Relaxed surfaces of Nd4N2Cl3 (P-3m1)

Miller indices refer to the conventional cell with roughly a = 3.7 Å, c = 17.1 Å. A slab's termination, or an adsorbate's site, needn't be the most stable one. Unless it was free, the lattice is the bulk crystal's, which may come from another functional.

A (0001) slab (3 Cl, 2 N and 4 Nd atoms), relaxed in RPBE:
9
Lattice="3.7042 0 0 -1.8521 3.208 0 0 0 28.8894" pbc="T T F"
Cl 1.852 1.069 7.543
Nd 0 0 9.44
N 0 2.139 10.846
Nd 1.852 1.069 12.176
Cl 0 0 14.445
Nd 0 2.139 16.713
N 1.852 1.069 18.043
Nd 0 0 19.449
Cl 0 2.139 21.347

A (0001) slab with N added as an adsorbate (9 Cl, 7 N and 12 Nd atoms), relaxed in RPBE with the first 18 atoms held:
28
Lattice="0 6.4159 0 -5.5563 3.208 0 0 0 28.8894" pbc="T T F"
Cl -1.852 1.069 6.293
Cl -3.704 4.277 6.293
Cl 0 4.277 6.293
Nd 0 0 8.19
Nd -1.852 3.208 8.19
Nd -3.704 6.416 8.19
N -3.704 2.139 9.596
N 0 2.139 9.596
N -1.852 5.347 9.596
Nd -1.852 1.069 10.926
Nd -3.704 4.277 10.926
Nd 0 4.277 10.926
Cl 0 0 13.195
Cl -1.852 3.208 13.195
Cl -3.704 6.416 13.195
Nd -3.704 2.139 15.463
Nd 0 2.139 15.463
Nd -1.852 5.347 15.463
N -1.837 1.081 16.76
N -3.719 4.289 16.76
N 0 4.261 16.76
Nd 0 0.07 18.275
Nd -1.791 3.172 18.28
Nd -3.765 6.38 18.28
N 0 2.137 19.435
Cl -1.849 5.346 20.12
Cl -3.707 8.554 20.12
Cl 0 2.141 21.201

A (0001) slab (9 Cl, 6 N and 12 Nd atoms), relaxed in RPBE with the first 18 atoms held:
27
Lattice="0 6.4159 0 -5.5563 3.208 0 0 0 28.8894" pbc="T T F"
Cl -1.852 1.069 6.293
Cl -3.704 4.277 6.293
Cl 0 4.277 6.293
Nd 0 0 8.19
Nd -1.852 3.208 8.19
Nd -3.704 6.416 8.19
N -3.704 2.139 9.596
N 0 2.139 9.596
N -1.852 5.347 9.596
Nd -1.852 1.069 10.926
Nd -3.704 4.277 10.926
Nd 0 4.277 10.926
Cl 0 0 13.195
Cl -1.852 3.208 13.195
Cl -3.704 6.416 13.195
Nd -3.704 2.139 15.463
Nd 0 2.139 15.463
Nd -1.852 5.347 15.463
N -1.852 1.069 16.791
N -3.704 4.277 16.791
N 0 4.278 16.792
Nd 0 0.001 18.198
Nd -1.852 3.207 18.198
Nd -3.704 6.415 18.198
Cl -3.704 2.139 20.096
Cl 0 2.139 20.098
Cl -1.852 5.347 20.096

A (0001) slab with C added as an adsorbate (1 C, 9 Cl, 6 N and 12 Nd atoms), relaxed in RPBE with the first 18 atoms held:
28
Lattice="0 6.4159 0 -5.5563 3.208 0 0 0 28.8894" pbc="T T F"
Cl -1.852 1.069 6.293
Cl -3.704 4.277 6.293
Cl 0 4.277 6.293
Nd 0 0 8.19
Nd -1.852 3.208 8.19
Nd -3.704 6.416 8.19
N -3.704 2.139 9.596
N 0 2.139 9.596
N -1.852 5.347 9.596
Nd -1.852 1.069 10.926
Nd -3.704 4.277 10.926
Nd 0 4.277 10.926
Cl 0 0 13.195
Cl -1.852 3.208 13.195
Cl -3.704 6.416 13.195
Nd -3.704 2.139 15.463
Nd 0 2.139 15.463
Nd -1.852 5.347 15.463
N -1.839 1.062 16.618
N -0.002 4.231 16.76
N -3.665 4.302 16.76
Nd -0.001 0.001 18.227
Nd -1.847 3.119 18.232
Nd -3.625 6.456 18.232
C -1.503 0.868 19.989
Cl -1.934 5.13 20.149
Cl -5.409 5.525 20.149
Cl -3.898 2.251 20.156

A (0001) slab with C added as an adsorbate (1 C, 9 Cl, 6 N and 12 Nd atoms), relaxed in RPBE with the first 18 atoms held:
28
Lattice="0 6.4159 0 -5.5563 3.208 0 0 0 28.8894" pbc="T T F"
Cl -1.852 1.069 6.293
Cl -3.704 4.277 6.293
Cl 0 4.277 6.293
Nd 0 0 8.19
Nd -1.852 3.208 8.19
Nd -3.704 6.416 8.19
N -3.704 2.139 9.596
N 0 2.139 9.596
N -1.852 5.347 9.596
Nd -1.852 1.069 10.926
Nd -3.704 4.277 10.926
Nd 0 4.277 10.926
Cl 0 0 13.195
Cl -1.852 3.208 13.195
Cl -3.704 6.416 13.195
Nd -3.704 2.139 15.463
Nd 0 2.139 15.463
Nd -1.852 5.347 15.463
N -1.853 1.07 16.533
N -3.706 4.278 16.67
N -0.001 4.278 16.67
Nd -5.515 3.184 18.301
Nd -1.854 3.258 18.299
Nd -3.748 6.392 18.299
C -1.853 1.07 19.372
Cl -3.705 4.278 20.202
Cl -0.001 4.277 20.202
Cl -1.853 1.07 21.139

A (0001) slab with CO added as an adsorbate (1 C, 9 Cl, 6 N, 12 Nd and 1 O atoms), relaxed in RPBE with the first 18 atoms held:
29
Lattice="0 6.4159 0 -5.5563 3.208 0 0 0 28.8894" pbc="T T F"
Cl -1.852 1.069 6.293
Cl -3.704 4.277 6.293
Cl 0 4.277 6.293
Nd 0 0 8.19
Nd -1.852 3.208 8.19
Nd -3.704 6.416 8.19
N -3.704 2.139 9.596
N 0 2.139 9.596
N -1.852 5.347 9.596
Nd -1.852 1.069 10.926
Nd -3.704 4.277 10.926
Nd 0 4.277 10.926
Cl 0 0 13.195
Cl -1.852 3.208 13.195
Cl -3.704 6.416 13.195
Nd -3.704 2.139 15.463
Nd 0 2.139 15.463
Nd -1.852 5.347 15.463
N -1.852 1.069 16.79
N -3.704 4.277 16.79
N 0 4.277 16.79
Nd 0 0 18.197
Nd -1.852 3.208 18.197
Nd -3.704 6.416 18.197
Cl -3.704 2.139 20.095
Cl 0 2.138 20.095
Cl -1.852 5.347 20.096
C -0.471 4.549 24.055
O -1.298 5.026 24.677

A (0001) slab with H added as an adsorbate (9 Cl, 1 H, 6 N and 12 Nd atoms), relaxed in RPBE with the first 18 atoms held:
28
Lattice="0 6.4159 0 -5.5563 3.208 0 0 0 28.8894" pbc="T T F"
Cl -1.852 1.069 6.293
Cl -3.704 4.277 6.293
Cl 0 4.277 6.293
Nd 0 0 8.19
Nd -1.852 3.208 8.19
Nd -3.704 6.416 8.19
N -3.704 2.139 9.596
N 0 2.139 9.596
N -1.852 5.347 9.596
Nd -1.852 1.069 10.926
Nd -3.704 4.277 10.926
Nd 0 4.277 10.926
Cl 0 0 13.195
Cl -1.852 3.208 13.195
Cl -3.704 6.416 13.195
Nd -3.704 2.139 15.463
Nd 0 2.139 15.463
Nd -1.852 5.347 15.463
N -1.844 1.064 16.755
N -3.713 4.272 16.755
N 0 4.287 16.755
Nd -1.852 3.208 18.172
Nd -3.704 6.416 18.172
Nd 0 0 18.343
Cl -3.517 2.031 20.076
Cl 0 2.355 20.076
Cl -2.039 5.239 20.076
H 0 0 20.408

A (0001) slab with H added as an adsorbate (9 Cl, 1 H, 6 N and 12 Nd atoms), relaxed in RPBE with the first 18 atoms held:
28
Lattice="0 6.4159 0 -5.5563 3.208 0 0 0 28.8894" pbc="T T F"
Cl -1.852 1.069 6.293
Cl -3.704 4.277 6.293
Cl 0 4.277 6.293
Nd 0 0 8.19
Nd -1.852 3.208 8.19
Nd -3.704 6.416 8.19
N -3.704 2.139 9.596
N 0 2.139 9.596
N -1.852 5.347 9.596
Nd -1.852 1.069 10.926
Nd -3.704 4.277 10.926
Nd 0 4.277 10.926
Cl 0 0 13.195
Cl -1.852 3.208 13.195
Cl -3.704 6.416 13.195
Nd -3.704 2.139 15.463
Nd 0 2.139 15.463
Nd -1.852 5.347 15.463
N -1.852 1.069 16.498
N -3.704 4.277 16.815
N 0 4.277 16.815
Nd -0.043 0.025 18.297
Nd -1.852 3.158 18.297
Nd -3.661 6.441 18.297
H -1.852 1.069 18.808
Cl -3.815 2.203 20.189
Cl -1.852 5.218 20.189
Cl -5.445 5.411 20.189
